Relaxed surfaces of Sn2Ag4Hg3Se9 (P1)

Miller indices refer to the conventional cell with roughly a = 6.0 Å, b = 7.3 Å, c = 12.7 Å, alpha = 106.8°, beta = 90.0°, gamma = 65.9°. A slab's termination, or an adsorbate's site, needn't be the most stable one. Unless it was free, the lattice is the bulk crystal's, which may come from another functional.

A (011) slab (12 Ag, 9 Hg, 27 Se and 6 Sn atoms), relaxed in r2SCAN+rVV10 with the first 24 atoms held:
54
Lattice="6.0838 0 0 -2.991 16.2164 0 0 0 29.333" pbc="T T F"
Se 1.611 5.007 11.543
Hg 2.618 10.236 11.733
Se 1.671 14.745 12.065
Ag -0.291 3.216 12.234
Se -1.375 8.276 12.459
Ag 0.141 12.721 12.744
Se 1.504 1.467 13.196
Ag 3.265 6.276 13.215
Se 1.518 10.86 14.01
Ag 3.084 15.729 14.103
Se 4.517 4.193 14.292
Sn 0 8.841 14.529
Se -1.428 13.724 14.634
Sn 3.041 2.268 15.087
Se 1.5 6.873 15.152
Hg 3.644 11.71 15.814
Se 4.43 0.303 15.949
Hg 0.027 4.92 16.333
Se -1.413 9.469 16.577
Hg -0.406 14.698 16.767
Se 1.638 2.991 17.099
Ag 2.769 7.678 17.268
Se 1.685 12.738 17.493
Ag 0.108 0.967 17.778
Se 1.871 3.758 7.329
Se 1.949 13.166 7.909
Ag 0.048 14.659 8.438
Se 4.773 6.079 8.613
Ag 0.191 2.629 8.716
Ag 3.187 7.887 9.088
Se -1.787 16.141 9.215
Sn 3.011 4.376 9.425
Ag 0.325 11.83 9.363
Se 1.303 9.346 9.687
Sn 3.062 14.041 10.017
Se 4.369 2.355 10.304
Hg 0.279 7.03 10.53
Se -1.645 12.078 10.949
Hg 2.898 0.272 11.238
Se 4.716 6.035 18.267
Ag -0.014 10.95 18.281
Ag 2.76 4.508 18.92
Se -1.498 15.351 19.063
Se 1.399 8.797 19.221
Se 4.111 2.012 19.536
Sn 3.096 13.287 19.551
Sn 0.033 6.907 20.258
Hg -0.157 3.373 20.467
Se -1.336 11.584 20.46
Hg 1.263 16.025 20.643
Hg 3.51 9.352 20.655
Se 1.563 5.011 21.185
Se 1.684 13.814 21.6
Se 4.52 7.448 22.087

A (111) slab (12 Ag, 9 Hg, 27 Se and 6 Sn atoms), relaxed in r2SCAN+rVV10 with the first 20 atoms held:
54
Lattice="7.3752 0 0 -1.1676 14.1265 0 0 0 28.3237" pbc="T T F"
Ag 2.271 5.623 11.59
Se 2.373 3.072 11.967
Se 6.007 13.86 12.423
Hg 7.177 2.268 12.643
Ag 3.467 13.132 12.663
Sn 1.216 9.634 13.143
Se 3.601 10.554 13.149
Ag 6.089 6.431 13.436
Se 1.232 7.111 13.532
Sn 3.564 2.843 14.208
Se 5.921 3.857 14.243
Hg 0.258 13.502 14.365
Se 3.809 0.341 14.783
Se 0.046 10.878 15.045
Ag 5.008 9.967 15.339
Se 4.952 7.358 15.685
Hg 2.412 6.641 15.903
Se 2.183 3.939 16.053
Ag -0.223 2.782 16.357
Se 7.254 0.232 16.734
Se 4.85 6.467 7.347
Se 2.353 2.301 7.422
Hg 3.173 4.641 7.555
Se 5.973 13.418 7.933
Ag 0.156 1.761 8.654
Se 3.887 9.904 8.652
Sn 4.076 12.354 9.109
Se 1.218 6.299 9.207
Sn 6.136 5.757 9.415
Ag 1.711 8.812 9.548
Hg 3.794 2.104 9.558
Se 6.072 3.239 10.119
Ag -0.318 12.816 10.237
Se 2.298 13.63 10.346
Se 0.013 10.22 10.947
Hg 4.838 9.308 11.165
Se 4.71 6.693 11.336
Se 3.488 10.937 17.231
Hg 3.558 13.46 17.404
Ag 0.861 10.451 17.523
Sn 6.117 6.798 17.904
Se 1.109 7.793 17.876
Se 5.992 4.251 18.274
Se 3.213 1.138 18.508
Ag 3.261 3.94 18.473
Hg 5.391 10.405 18.855
Sn -0.187 14.068 19.038
Ag 2.781 6.682 19.533
Se 0.121 11.629 19.734
Hg 0.533 3.964 19.938
Se 5.069 7.959 19.884
Ag 5.121 1.119 20.061
Se 2.707 4.558 20.942
Se 0.021 1.261 20.961
